Relaxed structures: P63/mmc MoS2(0001) on P-62m CaP(10-10)

10 cells of MoS2(0001) on 2 of CaP(10-10), with [1-100] along [0001]; the film is strained by +3.7% and −3.9% in the plane and +0.7% along its normal. The learned potential PET-MAD placed the film on the substrate, for up to three pairs of terminations. DFT then relaxed up to 6 Å on each side of the interface, with the rest of the substrate held and the rest of the film rigid, and the same atoms of each slab alone.

The interface (48 Ca, 40 Mo, 48 P and 80 S atoms), relaxed in r2SCAN+rVV10:
216
Lattice="5.7042 0 0 0 15.2519 0 0 0 61.44" pbc="T T F"
Ca 2.852 5.466 6.529
Ca 2.852 13.092 6.529
P 1.105 7.566 6.563
P 4.591 7.575 6.562
P 1.105 15.192 6.563
P 4.591 15.201 6.562
Ca 0.001 2.434 6.804
Ca 0.001 10.06 6.804
P 1.726 3.79 8.649
P 3.979 3.786 8.646
P 1.726 11.416 8.649
P 3.979 11.412 8.646
Ca 2.852 1.046 8.696
Ca 2.852 8.672 8.696
Ca 5.702 6.144 8.765
Ca 5.702 13.77 8.765
Ca 0 2.622 10.759
Ca 0 10.248 10.759
P 1.147 0 10.909
P 4.557 0 10.909
P 1.147 7.626 10.909
P 4.557 7.626 10.909
Ca 2.852 5.176 11.068
Ca 2.852 12.802 11.068
Ca 2.852 1.363 12.951
Ca 2.852 8.989 12.951
P 1.147 3.813 13.11
P 4.557 3.813 13.11
P 1.147 11.439 13.11
P 4.557 11.439 13.11
Ca 0 6.451 13.277
Ca 0 14.077 13.277
P 1.734 0 15.312
P 3.97 0 15.312
Ca 0 2.349 15.312
Ca 2.852 4.9 15.312
P 1.734 7.626 15.312
P 3.97 7.626 15.312
Ca 0 9.975 15.312
Ca 2.852 12.526 15.312
Ca 0 6.451 17.346
Ca 0 14.077 17.346
P 1.147 3.813 17.513
P 4.557 3.813 17.513
P 1.147 11.439 17.513
P 4.557 11.439 17.513
Ca 2.852 1.363 17.673
Ca 2.852 8.989 17.673
Ca 2.852 5.176 19.555
Ca 2.852 12.802 19.555
P 1.147 0 19.715
P 4.557 0 19.715
P 1.147 7.626 19.715
P 4.557 7.626 19.715
Ca 0 2.638 19.881
Ca 0 10.264 19.881
Ca 2.852 1.087 21.916
P 1.734 3.813 21.916
P 3.97 3.813 21.916
Ca 0 6.162 21.916
Ca 2.852 8.713 21.916
P 1.734 11.439 21.916
P 3.97 11.439 21.916
Ca 0 13.788 21.916
Ca 0 2.638 23.951
Ca 0 10.264 23.951
P 1.147 0 24.117
P 4.557 0 24.117
P 1.147 7.626 24.117
P 4.557 7.626 24.117
Ca 2.852 5.176 24.277
Ca 2.852 12.802 24.277
Ca 2.865 1.36 26.172
Ca 2.862 8.991 26.168
P 1.168 11.457 26.248
P 1.159 3.831 26.254
P 4.562 3.83 26.256
P 4.572 11.454 26.253
Ca 0.008 6.453 26.515
Ca 0.02 14.074 26.518
Ca 0.036 9.913 28.346
Ca 0.019 2.285 28.352
Ca 2.865 4.96 28.446
Ca 2.911 12.588 28.439
P 1.762 0.006 28.598
P 4.011 0.008 28.62
P 1.74 7.643 28.622
P 3.977 7.66 28.599
P 4.628 3.836 30.394
P 1.1 3.866 30.398
P 1.194 11.48 30.362
P 4.736 11.506 30.383
Ca 5.673 6.392 30.629
Ca 0.09 14.026 30.742
Ca 2.86 1.657 30.755
Ca 2.914 9.331 30.832
S 1.16 0.467 33.272
S 4.027 1.988 33.349
S 1.163 6.525 33.326
S 4.021 8.027 33.288
S 1.138 9.577 33.266
S 3.987 11.11 33.289
S 1.141 12.65 33.289
S 4.002 14.183 33.26
S 1.177 3.496 33.372
S 4.013 5.008 33.357
Mo 3.024 9.596 34.849
Mo 0.172 11.112 34.832
Mo 3.034 12.634 34.831
Mo 3.03 0.432 34.868
Mo 0.214 1.971 34.902
Mo 3.032 3.497 34.917
Mo 0.199 5.006 34.916
Mo 3.031 6.534 34.898
Mo 0.198 8.069 34.875
Mo 0.177 14.177 34.854
S 1.162 0.418 36.429
S 4.019 1.946 36.446
S 4.011 8.085 36.417
S 1.159 9.611 36.409
S 3.998 11.118 36.409
S 1.153 12.636 36.393
S 4.008 14.148 36.403
S 1.164 3.484 36.487
S 4.016 5.023 36.472
S 1.158 6.556 36.452
S 3.008 0.442 39.524
S 0.156 1.967 39.524
S 3.008 3.493 39.524
S 0.156 5.018 39.524
S 3.008 6.543 39.524
S 0.156 8.068 39.524
S 3.008 9.593 39.524
S 0.156 11.119 39.524
S 3.008 12.644 39.524
S 0.156 14.169 39.524
Mo 1.124 0.442 41.081
Mo 3.976 1.968 41.081
Mo 1.124 3.493 41.081
Mo 3.976 5.018 41.081
Mo 1.124 6.543 41.081
Mo 3.976 8.068 41.081
Mo 1.124 9.594 41.081
Mo 3.976 11.119 41.081
Mo 1.124 12.644 41.081
Mo 3.976 14.169 41.081
S 3.007 0.442 42.639
S 0.155 1.967 42.639
S 3.007 3.492 42.639
S 0.155 5.018 42.639
S 3.007 6.543 42.639
S 0.155 8.068 42.639
S 3.007 9.593 42.639
S 0.155 11.118 42.639
S 3.007 12.643 42.639
S 0.155 14.169 42.639
S 1.121 0.449 45.771
S 3.974 1.974 45.771
S 1.121 3.499 45.771
S 3.974 5.025 45.771
S 1.121 6.55 45.771
S 3.974 8.075 45.771
S 1.121 9.6 45.771
S 3.974 11.126 45.771
S 1.121 12.651 45.771
S 3.974 14.176 45.771
Mo 3.006 0.448 47.328
Mo 0.154 1.973 47.328
Mo 3.006 3.498 47.328
Mo 0.154 5.024 47.328
Mo 3.006 6.549 47.328
Mo 0.154 8.074 47.328
Mo 3.006 9.599 47.328
Mo 0.154 11.124 47.328
Mo 3.006 12.649 47.328
Mo 0.154 14.175 47.328
S 1.122 0.448 48.885
S 3.974 1.973 48.885
S 1.122 3.498 48.885
S 3.974 5.023 48.885
S 1.122 6.548 48.885
S 3.974 8.073 48.885
S 1.122 9.599 48.885
S 3.974 11.124 48.885
S 1.122 12.649 48.885
S 3.974 14.174 48.885
S 2.998 0.444 51.946
S 0.145 1.969 51.946
S 2.998 3.494 51.946
S 0.145 5.019 51.946
S 2.998 6.545 51.946
S 0.145 8.07 51.946
S 2.998 9.595 51.946
S 0.145 11.12 51.946
S 2.998 12.645 51.946
S 0.145 14.17 51.946
Mo 1.115 0.443 53.503
Mo 3.967 1.968 53.503
Mo 1.115 3.493 53.503
Mo 3.967 5.019 53.503
Mo 1.115 6.544 53.503
Mo 3.967 8.069 53.503
Mo 1.115 9.594 53.503
Mo 3.967 11.119 53.503
Mo 1.115 12.644 53.503
Mo 3.967 14.17 53.503
S 3 0.443 55.06
S 0.148 1.968 55.06
S 3 3.494 55.06
S 0.148 5.019 55.06
S 3 6.544 55.06
S 0.148 8.069 55.06
S 3 9.594 55.06
S 0.148 11.12 55.06
S 3 12.645 55.06
S 0.148 14.17 55.06

The strained slab of P63/mmc MoS2(0001) alone (40 Mo and 80 S atoms), relaxed in r2SCAN+rVV10:
120
Lattice="5.7042 0 0 0 15.2519 0 0 0 35.84" pbc="T T F"
S 1.203 0.435 7.066
S 4.055 1.96 7.066
S 1.204 3.485 7.066
S 4.056 5.011 7.066
S 1.204 6.536 7.066
S 4.055 8.061 7.066
S 1.203 9.586 7.066
S 4.056 11.111 7.066
S 1.204 12.636 7.066
S 4.056 14.162 7.066
Mo 3.087 0.434 8.624
Mo 0.235 1.959 8.624
Mo 3.087 3.485 8.624
Mo 0.235 5.01 8.624
Mo 3.087 6.535 8.624
Mo 0.235 8.06 8.624
Mo 3.087 9.585 8.624
Mo 0.235 11.111 8.624
Mo 3.087 12.636 8.624
Mo 0.235 14.161 8.624
S 1.205 0.437 10.181
S 4.057 1.962 10.181
S 1.205 3.487 10.181
S 4.057 5.012 10.181
S 1.205 6.538 10.181
S 4.057 8.063 10.181
S 1.205 9.588 10.181
S 4.057 11.113 10.181
S 1.205 12.638 10.181
S 4.057 14.163 10.181
S 3.087 0.429 13.239
S 0.235 1.954 13.239
S 3.087 3.479 13.239
S 0.235 5.004 13.239
S 3.087 6.529 13.239
S 0.235 8.055 13.239
S 3.087 9.58 13.239
S 0.235 11.105 13.239
S 3.087 12.63 13.239
S 0.235 14.155 13.239
Mo 1.203 0.429 14.796
Mo 4.055 1.954 14.796
Mo 1.203 3.479 14.796
Mo 4.055 5.004 14.796
Mo 1.203 6.53 14.796
Mo 4.055 8.055 14.796
Mo 1.203 9.58 14.796
Mo 4.055 11.105 14.796
Mo 1.203 12.63 14.796
Mo 4.055 14.155 14.796
S 3.087 0.428 16.353
S 0.235 1.954 16.353
S 3.087 3.479 16.353
S 0.235 5.004 16.353
S 3.087 6.529 16.353
S 0.235 8.054 16.353
S 3.087 9.579 16.353
S 0.235 11.105 16.353
S 3.087 12.63 16.353
S 0.235 14.155 16.353
S 1.201 0.435 19.485
S 4.053 1.961 19.485
S 1.201 3.486 19.485
S 4.053 5.011 19.485
S 1.201 6.536 19.485
S 4.053 8.062 19.485
S 1.201 9.587 19.485
S 4.053 11.112 19.485
S 1.201 12.637 19.485
S 4.053 14.162 19.485
Mo 3.085 0.434 21.042
Mo 0.233 1.96 21.042
Mo 3.085 3.485 21.042
Mo 0.233 5.01 21.042
Mo 3.085 6.535 21.042
Mo 0.233 8.06 21.042
Mo 3.085 9.585 21.042
Mo 0.233 11.111 21.042
Mo 3.085 12.636 21.042
Mo 0.233 14.161 21.042
S 1.202 0.434 22.599
S 4.054 1.959 22.599
S 1.202 3.484 22.599
S 4.054 5.01 22.599
S 1.202 6.535 22.599
S 4.054 8.06 22.599
S 1.202 9.585 22.599
S 4.054 11.11 22.599
S 1.202 12.635 22.599
S 4.054 14.161 22.599
S 3.077 0.43 25.66
S 0.225 1.955 25.66
S 3.077 3.481 25.66
S 0.225 5.006 25.66
S 3.077 6.531 25.66
S 0.225 8.056 25.66
S 3.077 9.581 25.66
S 0.225 11.107 25.66
S 3.077 12.632 25.66
S 0.225 14.157 25.66
Mo 1.195 0.429 27.217
Mo 4.047 1.955 27.217
Mo 1.195 3.48 27.217
Mo 4.047 5.005 27.217
Mo 1.195 6.53 27.217
Mo 4.047 8.055 27.217
Mo 1.195 9.581 27.217
Mo 4.047 11.106 27.217
Mo 1.195 12.631 27.217
Mo 4.047 14.156 27.217
S 3.08 0.43 28.774
S 0.228 1.955 28.774
S 3.08 3.48 28.774
S 0.228 5.005 28.774
S 3.08 6.53 28.774
S 0.228 8.056 28.774
S 3.08 9.581 28.774
S 0.228 11.106 28.774
S 3.08 12.631 28.774
S 0.228 14.156 28.774
